Relaxed structures from a DFT study of these cases:
- an O vacancy with added 2 H near the interface of amorphous HfO2 on amorphous InGaZn4O7
- an O vacancy near the interface of amorphous HfO2 on amorphous InGaZn4O7

They can include metastable forms and reference structures, such as a clean host or a free molecule. Learned potentials proposed many of the starting structures, and made any amorphous part.

A periodic cell (Ga11H2Hf40In11O156Zn44, charge +2), relaxed in r2SCAN:
264
Lattice="11 0 0 0 11 0 0 0 26.5684" pbc="T T T"
O 4.44 8.631 0.099
O 10.951 7.133 0.533
O 2.99 6.474 0.642
In 1.482 2.546 0.869
O 6.808 8.987 0.892
O 9.733 9.512 0.861
Zn 7.36 7.125 1.109
Zn 0.15 10.82 1.062
O 6.192 5.572 1.299
O 1.926 10.019 1.255
Zn 5.906 1.822 1.446
Zn 2.903 8.398 1.415
O 1.3 4.509 1.489
O 5.202 10.996 1.499
In 8.003 10.535 1.587
O 10.861 1.589 2.03
Zn 4.439 6.001 1.974
Zn 3.348 0.082 2.118
Zn 10.171 7.925 2.183
O 7.798 1.466 2.299
O 2.628 1.862 2.485
Zn 5.563 9.154 2.486
O 5.367 3.289 2.554
O 8.897 4.142 2.674
Zn 6.921 4.379 2.696
Ga 9.298 2.379 2.782
O 8.426 7.268 2.78
O 4.246 7.822 2.836
Zn 1.466 5.194 3.247
O 3.451 5.445 3.615
O 0.104 6.525 3.647
O 7.054 9.968 3.572
Zn 0.983 1.851 3.732
In 3.731 3.228 3.753
O 10.269 9.19 3.902
O 3.979 10.581 3.976
In 9.039 5.718 4.128
Zn 5.778 0.235 4.378
O 1.716 3.539 4.447
O 9.952 1.886 4.517
Zn 8.207 8.695 4.454
O 7.082 4.885 4.622
Ga 3.637 7.084 4.567
O 2.191 8.363 4.553
Zn 10.134 10.95 4.721
Ga 0.403 7.965 4.771
O 5.028 2.065 5.027
O 1.271 0.308 5.094
Ga 2.74 10.042 5.161
Zn 6.366 3.367 5.48
O 8.27 7.202 5.674
O 5.053 7.398 5.691
Zn 1.037 4.684 5.938
O 10.041 4.962 5.869
Zn 9.551 3.069 6.111
Zn 6.519 6.147 6.091
O 8.89 10.4 6.107
O 2.353 6.086 6.294
O 6 10.853 6.38
O 0.082 7.94 6.575
Ga 1.178 1.346 6.655
O 7.759 2.422 6.744
Zn 5.364 8.993 6.735
Zn 4.665 1.314 6.769
Ga 7.681 0.505 6.939
O 0.443 2.986 6.937
O 5.348 4.505 6.884
O 3.293 9.503 6.875
In 9.464 6.566 7.329
O 2.848 1.136 7.417
Zn 10.181 9.561 7.362
Zn 3.696 5.284 7.47
Zn 1.973 7.64 7.557
O 0.121 0.271 7.724
O 7.63 5.512 7.976
O 6.346 8.338 8.34
In 6.582 3.64 8.419
O 5.224 2.013 8.517
Ga 2.655 10.449 8.463
Zn 0.626 3.877 8.728
O 7.697 0.264 8.757
O 10.675 5.567 8.759
O 3.494 6.879 8.849
O 9.4 8.383 8.757
O 2.592 4.128 8.896
O 1.48 9.056 8.863
Zn 3.309 2.341 9.216
Zn 4.624 8.351 9.415
Ga 0.231 0.909 9.457
Zn 5.748 0.519 9.602
In 6.725 6.437 9.596
O 4.195 10.243 9.591
O 2.035 0.756 9.849
O 10.661 2.581 9.825
In 7.703 9.331 9.791
O 5.333 4.877 10.048
In 10.939 8.918 10.306
Zn 8.249 1.351 10.438
O 7.357 3.111 10.428
In 3.276 5.492 10.438
O 10.103 10.859 10.409
Ga 10.252 5.896 10.49
O 6.037 7.97 10.839
O 8.4 6.103 10.907
O 4.053 2.076 11.072
O 0.496 7.097 11.131
O 6.888 10.972 11.106
Zn 5.56 3.341 11.368
O 8.903 8.844 11.512
In 3.323 10.965 11.521
Zn 8.381 4.256 11.675
Zn 10.732 2.607 11.776
O 10.382 4.533 11.757
O 1.581 9.773 11.944
O 2.253 4.584 12.078
O 3.683 6.846 12.129
Zn 2.043 7.926 12.199
Zn 9.354 10.607 12.238
O 9.054 1.587 12.33
Zn 2.72 2.667 12.383
Ga 5.159 7.908 12.513
Zn 8.258 7.364 12.56
O 4.672 9.681 12.584
Zn 6.318 10.773 12.937
O 1.003 1.799 12.972
Zn 0.556 5.427 13.07
O 5.131 3.98 13.187
O 3.736 0.878 13.515
O 6.489 7.018 13.457
O 8.155 4.098 13.616
Zn 3.485 5.116 13.58
Zn 1.008 10.83 13.633
O 6.518 1.584 13.841
O 1.347 7.103 13.825
Ga 8.246 2.261 13.904
O 9.49 6.66 13.927
O 10.157 9.97 13.89
Zn 6.441 5.069 14.024
Zn 10.698 8.116 14.308
O 7.086 9.582 14.299
O 2.933 3.177 14.385
Zn 4.012 10.204 14.578
Hf 4.782 2.221 14.711
O 10.922 4.271 14.672
O 4.431 8.205 14.804
Hf 1.105 2.668 14.95
O 2.106 9.685 14.888
O 9.295 1.526 15.234
Hf 8.664 10.343 15.342
Hf 9.242 5.231 15.361
O 3.104 5.723 15.419
Hf 2.539 7.658 15.45
O 0.96 0.838 15.611
Hf 6.44 7.849 15.553
O 7.22 5.894 15.659
O 5.116 3.791 16.064
O 8.395 8.365 16.135
O 4.632 0.771 16.179
O 0.599 8.033 16.199
O 8.183 3.742 16.302
O 7.435 0.513 16.489
O 10.143 10.024 16.634
O 1.85 3.244 16.794
Hf 1.181 10.207 16.763
O 5.774 9.149 16.991
Hf 3.389 4.601 17.105
O 5.374 6.626 17.131
O 9.774 6.044 17.155
O 2.857 8.811 17.221
Hf 8.67 2.02 17.301
Hf 6.59 4.756 17.427
H 2.904 0.975 17.492
Hf 10.004 8.056 17.464
Hf 5.842 0.076 17.681
O 2.119 0.695 17.998
O 10.272 3.554 18.133
O 10.273 1.052 18.24
O 2.922 6.233 18.217
Hf 4.345 7.975 18.221
Hf 0.876 2.394 18.5
O 7.295 3.012 18.452
O 4.878 4.301 18.519
O 0.282 9.473 18.661
O 7.657 5.952 18.845
O 7.636 0.496 18.913
O 8.701 8.763 18.895
O 4.898 9.777 19.113
O 5.031 1.468 19.168
O 2.338 3.824 19.168
Hf 9.547 5.139 19.238
O 0.36 6.945 19.352
Hf 9.441 10.651 19.581
H 5.646 7.357 19.847
Hf 1.886 5.7 20.039
Hf 4.199 3.24 20.107
Hf 7.726 7.706 20.279
Hf 1.109 8.791 20.344
Hf 7.289 2.071 20.402
O 2.943 7.63 20.414
O 0.738 2.01 20.484
O 8.698 3.743 20.49
O 2.443 10.338 20.536
Hf 4.399 10.996 20.597
O 0.022 4.705 20.694
O 9.098 1.217 20.821
O 9.095 6.517 20.917
O 5.903 3.467 21.098
O 10.956 10.389 21.057
O 3.556 4.994 21.167
O 3.394 1.684 21.257
O 8.441 9.571 21.269
O 6.247 0.52 21.372
Hf 10.163 2.801 21.561
Hf 4.668 7.486 21.722
Hf 1.644 0.711 21.89
O 6.702 8.054 22.029
O 4.711 9.517 21.98
O 0.005 8.072 22.069
O 1.453 6.049 22.266
Hf 10.255 5.955 22.499
O 7.781 2.543 22.646
O 5.737 5.959 22.579
Hf 6.659 10.089 22.721
Hf 9.931 9.921 22.845
O 10.877 1.205 22.92
O 1.719 3.296 22.938
Hf 6.555 4.137 22.971
O 1.74 9.778 23.048
Hf 2.949 4.715 23.126
O 10.313 4.011 23.192
O 8.276 5.552 23.364
O 3.573 7.345 23.353
Hf 1.53 7.778 23.513
O 8.331 10.949 23.545
O 4.633 3.547 23.627
O 2.347 1.05 23.848
O 8.832 8.33 23.763
Hf 7.138 7.119 24.089
O 5.769 0.619 24.191
O 10.933 6.749 24.449
Hf 0.577 2.478 24.511
O 6.099 8.916 24.46
Hf 7.761 1.555 24.651
O 10.839 9.664 24.719
O 2.438 5.729 24.825
Hf 4.094 1.936 24.852
Zn 9.18 4.167 24.906
O 7.239 3.65 24.951
O 9.571 2.127 25.067
Hf 1.9 10.459 25.106
O 5.62 6.124 25.2
O 2.169 8.418 25.326
Hf 3.932 7.164 25.478
O 2.442 2.958 25.614
O 0.017 4.13 25.734
Hf 9.848 8.139 25.653
O 3.734 0.074 25.756
O 8.193 7.014 25.884
Hf 5.612 10.206 26.047
O 0.82 0.928 26.06
O 7.335 0.392 26.288
O 5.202 2.614 26.344
Zn 5.959 4.433 26.264
Hf 1.116 5.664 26.423
